Relaxed point defects in CsZn4Ga3Al2Se9Te3 (P1)

Each is one defect in a periodic cell, named by the atoms that it adds and removes. Nearby atoms may have rearranged, and its site needn't be the most stable one. Unless it was free, the lattice is the bulk crystal's, which may come from another functional.

Al in place of one Cs atom (Al7Cs2Ga9Se27Te9Zn12, charge +1, atomic moments summing to 0.4 μB), loosely relaxed in r2SCAN+rVV10:
66
Lattice="-6.2228 3.6155 -7.6853 -5.4172 4.8501 7.6884 8.8761 12.0902 -7.6797" pbc="T T T"
Ga 1.617 12.584 -11.984
Zn -0.014 17.614 -10.209
Se 2.506 13.798 -10.034
Se -0.916 15.475 -9.435
Al 4.314 12.473 -9.177
Se -1.706 8.89 -8.912
Se 3.482 10.473 -8.246
Ga -0.014 7.487 -8.025
Ga -2.795 15.974 -8.022
Cs 0.006 12.071 -7.753
Zn -3.491 9.264 -7.285
Te -3.472 13.637 -7.062
Te 5.426 13.627 -7.055
Te -4.471 6.869 -6.716
Te 1.632 15.35 -6.624
Te -1.785 17.305 -5.959
Te 0.954 8.81 -5.934
Ga -2.581 5.591 -5.474
Se -2.634 10.448 -5.32
Se 6.231 10.412 -5.305
Ga -5.431 14.144 -5.337
Ga 3.49 14.132 -5.287
Se -3.576 3.51 -4.81
Al -6.215 7.203 -4.794
Se -6.324 11.983 -4.817
Se 2.553 11.996 -4.8
Al 2.692 7.24 -4.665
Al -0.079 15.726 -4.68
Se -7.187 5.115 -4.231
Se 1.782 5.11 -4.178
Ga -1 9.124 -4.244
Se -0.963 13.601 -4.193
Zn 4.36 10.774 -3.733
Zn -4.416 11.033 -3.749
Se -1.729 6.846 -3.477
Se -4.604 15.351 -3.41
Se 4.334 15.376 -3.398
Zn -5.388 3.817 -3.184
Zn -7.981 12.425 -3.086
Zn 0.879 12.423 -3.057
Se -5.381 8.666 -2.968
Al -4.081 6.584 -2.937
Se 3.558 8.554 -2.865
Se 0.833 17.013 -2.873
Zn -2.665 14.058 -2.513
Zn 0.259 5.452 -2.362
Se -9.006 10.208 -2.349
Se -0.173 10.243 -2.281
Se -0.838 3.353 -1.76
Se -3.518 11.887 -1.708
Al 1.626 8.876 -1.478
Al -7.28 8.858 -1.417
Se 1.727 13.761 -1.211
Se -4.552 5.087 -1.137
Se -8.119 6.827 -0.59
Se 0.794 6.871 -0.509
Ga -2.617 3.834 -0.272
Cs 3.47 16.898 -0.075
Zn -0.068 14.019 0.461
Zn -6.343 5.675 0.626
Te -5.972 9.929 0.599
Te -1.106 11.661 1.028
Te -1.697 5.291 1.681
Se -5.287 6.845 2.433
Ga -3.675 5.357 3.407
Zn -7.205 7.106 3.952

Al in place of one Zn atom (Al7Cs3Ga9Se27Te9Zn11, charge +1), relaxed in r2SCAN+rVV10:
66
Lattice="-6.2228 3.6155 -7.6853 -5.4172 4.8501 7.6884 8.8761 12.0902 -7.6797" pbc="T T T"
Ga 1.65 12.582 -11.983
Al 0.012 17.64 -10.231
Se 2.529 13.801 -10.04
Se -0.9 15.535 -9.495
Al 4.319 12.447 -9.193
Se -1.75 8.856 -8.925
Se 3.491 10.434 -8.278
Ga -0.05 7.453 -8.039
Ga -2.806 15.971 -8.011
Cs 0.006 12.016 -7.764
Zn -3.528 9.208 -7.271
Te -3.448 13.605 -7.105
Te 5.451 13.606 -7.086
Te -4.564 6.846 -6.648
Te 1.635 15.298 -6.646
Te 0.951 8.794 -5.984
Te -1.762 17.29 -5.975
Ga 3.505 14.061 -5.357
Ga -2.691 5.645 -5.316
Se -2.656 10.4 -5.325
Se 6.275 10.419 -5.323
Ga -5.392 14.119 -5.334
Se -3.645 3.497 -4.846
Se 2.566 11.945 -4.824
Se -6.331 11.975 -4.844
Al 2.685 7.239 -4.712
Al -6.242 7.281 -4.711
Al -0.063 15.69 -4.693
Ga -1.037 8.974 -4.3
Se -7.168 5.127 -4.179
Se 1.775 5.11 -4.238
Se -0.961 13.563 -4.219
Zn 4.375 10.72 -3.794
Zn -4.528 10.775 -3.762
Se -1.852 6.872 -3.423
Se -4.572 15.337 -3.418
Se 4.379 15.328 -3.438
Zn -5.283 3.869 -3.071
Zn -8.011 12.419 -3.118
Zn 0.879 12.389 -3.091
Se -5.351 8.542 -2.9
Se 3.586 8.532 -2.898
Se 0.83 17.004 -2.905
Zn 0.074 5.536 -2.55
Zn -2.662 13.985 -2.529
Se -9.076 10.211 -2.369
Se -0.151 10.198 -2.366
Se -0.865 3.374 -1.79
Se -3.595 11.828 -1.771
Al 1.634 8.845 -1.526
Al -7.286 8.872 -1.534
Se -4.437 5.262 -1.266
Se 1.749 13.75 -1.261
Se -8.116 6.788 -0.645
Se 0.806 6.825 -0.607
Ga -2.736 3.855 -0.378
Cs -2.677 8.465 -0.098
Zn -6.172 5.526 0.426
Zn -0.021 14.066 0.418
Te -6.181 9.956 0.606
Te -1.033 11.716 1.03
Te -1.737 5.209 1.676
Se -5.373 6.771 2.365
Ga -3.7 5.4 3.37
Zn -7.259 7.146 3.939
Cs -5.39 4.824 7.581

Zn in place of one Ga atom (Al12Cs6Ga17Se54Te18Zn25, charge -1), relaxed in r2SCAN+rVV10:
132
Lattice="0.8056 1.2345 15.3738 8.8761 12.0902 -7.6797 -8.9499 12.0842 -7.6814" pbc="T T T"
Ga -1.075 21.055 -11.982
Se -1.891 18.953 -11.111
Zn 0.022 17.606 -10.224
Se -0.214 22.262 -10.037
Se -0.897 15.455 -9.472
Al 1.576 20.91 -9.202
Se -4.466 17.329 -8.926
Se 4.434 17.337 -8.935
Se 0.753 18.894 -8.279
Ga -2.785 15.888 -8.034
Ga 6.142 15.942 -8.041
Cs -2.735 20.502 -7.768
Zn 2.664 17.671 -7.271
Te -3.481 13.581 -7.083
Te 5.442 13.601 -7.083
Te 1.631 15.325 -6.643
Te -1.794 17.276 -5.983
Se -2.673 10.407 -5.312
Se 6.25 10.402 -5.32
Zn -5.419 14.102 -5.29
Ga 3.501 14.113 -5.325
Se 3.516 18.875 -5.318
Ga 0.777 22.58 -5.319
Se -6.368 11.931 -4.849
Se 2.565 11.969 -4.837
Se -0.161 20.437 -4.832
Al -0.079 15.709 -4.706
Ga -1.057 8.97 -4.308
Ga -3.787 17.399 -4.271
Ga 5.142 17.442 -4.31
Se -0.965 13.578 -4.214
Se 7.965 13.583 -4.232
Zn -4.586 10.781 -3.763
Zn 4.369 10.758 -3.757
Zn 1.639 19.221 -3.749
Se -1.849 6.863 -3.425
Se 4.34 15.339 -3.421
Se -4.602 15.355 -3.373
Zn -8.007 12.356 -3.145
Zn 0.874 12.393 -3.109
Zn -1.84 20.854 -3.093
Se -5.359 8.523 -2.899
Se 3.551 8.538 -2.912
Se 0.825 17.003 -2.902
Zn 6.265 13.987 -2.553
Zn 0.067 5.517 -2.532
Zn -2.705 14.033 -2.549
Se -0.164 10.193 -2.376
Se -2.873 18.671 -2.363
Se -0.871 3.359 -1.79
Se -3.597 11.845 -1.782
Se 5.321 11.836 -1.777
Se 2.588 20.301 -1.769
Al 1.616 8.839 -1.519
Al -1.106 17.309 -1.504
Se -7.184 13.707 -1.268
Se 1.75 13.723 -1.255
Se -0.977 22.199 -1.244
Se 0.803 6.823 -0.604
Se -1.916 15.288 -0.589
Se 6.981 15.289 -0.604
Ga -5.479 12.319 -0.377
Ga 3.444 12.318 -0.36
Ga 0.711 20.785 -0.344
Cs -2.696 8.426 -0.096
Cs -5.416 16.897 -0.11
Cs 3.486 16.911 -0.094
Zn 2.704 5.558 0.436
Zn -0.02 14.057 0.412
Te -6.179 9.977 0.588
Te 2.744 9.978 0.6
Te 0.021 18.447 0.612
Te 1.683 3.244 1.03
Te -1.052 11.706 1.027
Te 7.856 11.712 1.036
Te -1.74 5.194 1.695
Te -4.469 13.665 1.684
Te 4.449 13.667 1.699
Te 1.72 22.135 1.697
Se 3.573 6.788 2.378
Ga 0.809 10.495 2.364
Se 0.84 15.257 2.363
Ga -1.921 18.953 2.365
Se 6.056 16.823 2.845
Al 0.013 3.612 2.942
Se -0.12 8.35 2.85
Se -2.852 16.811 2.853
Al -2.757 12.088 2.966
Al 6.162 12.089 2.984
Al 3.431 20.562 2.991
Se -3.648 9.953 3.448
Ga -6.449 13.828 3.387
Ga 2.452 13.824 3.387
Se 5.265 9.96 3.467
Se 2.538 18.426 3.459
Zn 1.69 7.133 3.926
Zn -1.043 15.603 3.934
Se -7.263 11.723 4.262
Se 1.645 11.724 4.272
Zn -1.808 8.772 4.576
Zn -4.529 17.243 4.596
Zn 4.376 17.243 4.583
Se 0.86 4.921 4.771
Se -1.857 13.377 4.76
Se 7.049 13.391 4.785
Zn -5.352 10.368 5.146
Zn 3.555 10.373 5.154
Se -2.852 6.573 5.309
Se -5.569 15.042 5.318
Se 3.335 15.044 5.322
Se 2.626 8.219 5.916
Al -1.067 5.216 6.158
Al -3.769 13.701 6.185
Al 5.119 13.692 6.18
Se -0.951 10.106 6.432
Se -4.614 11.668 7.072
Se 4.289 11.673 7.09
Ga 0.746 8.704 7.327
Cs -8.077 13.302 7.629
Cs 0.778 13.292 7.598
Zn 0.017 1.967 8.088
Zn 6.2 10.439 8.099
Zn -2.721 10.451 8.107
Te 0.056 6.359 8.279
Te -3.752 8.097 8.721
Te 5.165 8.091 8.718
Te 1.753 10.05 9.383
Se 0.867 3.165 10.047
Ga -1.881 6.877 10.039
Al 3.467 8.469 10.662
Se 2.576 6.338 11.146
Zn -1.015 3.522 11.61
